Relaxed structures from a DFT study of these cases:
- solid Ni(C6H14NO)2 (C6H14NO has SMILES CN(C)C(C)(C)C[O-]); molecular crystal, 4 formula units per primitive cell
- gaseous Ni(C6H14NO)2 (C6H14NO has SMILES CN(C)C(C)(C)C[O-]); 4 formula units per primitive cell

They can include metastable forms, forms that only their symmetry keeps from distorting, and reference structures, such as a clean host or a free molecule. Many lattices were held, and may come from another functional.

The crystal (Ni(C6H14NO)2), relaxed in rev-vdW-DF2 with the lattice free:
{"group": "Pbca", "cell": {"a": 7.239, "b": 10.59, "c": 17.663}, "sites": [["C", "8c", 0.0017, 0.5493, 0.8399], ["C", "8c", 0.0294, 0.7456, 0.185], ["C", "8c", 0.0567, 0.7432, 0.0423], ["C", "8c", 0.0829, 0.6676, 0.1155], ["C", "8c", 0.2155, 0.1241, 0.121], ["C", "8c", 0.2413, 0.0822, 0.3888], ["H", "8c", 0.0205, 0.5141, 0.7815], ["H", "8c", 0.0324, 0.6898, 0.2377], ["H", "8c", 0.0811, 0.2099, 0.9576], ["H", "8c", 0.097, 0.6278, 0.8508], ["H", "8c", 0.1085, 0.2115, 0.8208], ["H", "8c", 0.1238, 0.2055, 0.1109], ["H", "8c", 0.1297, 0.6771, 0.692], ["H", "8c", 0.1393, 0.0844, 0.6527], ["H", "8c", 0.1623, 0.6802, 0.5412], ["H", "8c", 0.18, 0.5011, 0.4105], ["H", "8c", 0.183, 0.0834, 0.1768], ["H", "8c", 0.1851, 0.0535, 0.0768], ["H", "8c", 0.2213, 0.5975, 0.3287], ["H", "8c", 0.2232, 0.6673, 0.4212], ["N", "8c", 0.0413, 0.0515, 0.3954], ["Ni", "4b", 0, 0, 0.5], ["O", "8c", 0.0791, 0.663, 0.9793]]}

A free molecule (12 C, 28 H, 2 N, 1 Ni and 2 O atoms), relaxed in rev-vdW-DF2:
45
pbc="F F F"
H 0.505 -2.61 -1.078
H -0.848 -3.792 -1.091
H -0.148 -3.216 -2.619
H -3.404 -1.377 -2.498
H -2.518 -2.728 -3.234
H -3.246 -2.933 -1.632
H -0.505 2.61 1.078
H 0.848 3.792 1.091
H 0.148 3.216 2.619
H 3.404 1.377 2.498
H 2.518 2.728 3.234
H 3.246 2.933 1.632
H -1.526 0.158 -2.731
H -0.434 -1.03 -3.482
H 1.526 -0.158 2.731
H 0.434 1.03 3.482
H -2.664 -2.733 0.587
H -1.878 -1.582 1.736
H -0.886 -2.768 0.872
H -2.645 0.351 0.755
H -3.672 -0.695 -0.286
H -2.634 0.575 -1.021
H 2.664 2.733 -0.587
H 1.878 1.582 -1.736
H 0.886 2.768 -0.872
H 2.645 -0.351 -0.755
H 3.672 0.695 0.286
H 2.634 -0.575 1.021
O 0.34 -0.095 -1.812
O -0.34 0.095 1.812
C -0.416 -2.915 -1.595
C -2.724 -2.214 -2.283
C 0.416 2.915 1.595
C 2.724 2.214 2.283
C -0.755 -0.618 -2.502
C 0.755 0.618 2.502
C -1.765 -2.122 0.789
C -2.706 -0.164 -0.213
C 1.765 2.122 -0.789
C 2.706 0.164 0.213
C -1.4 -1.744 -1.678
C 1.4 1.744 1.678
N -1.566 -1.117 -0.282
N 1.566 1.117 0.282
Ni 0 0 0
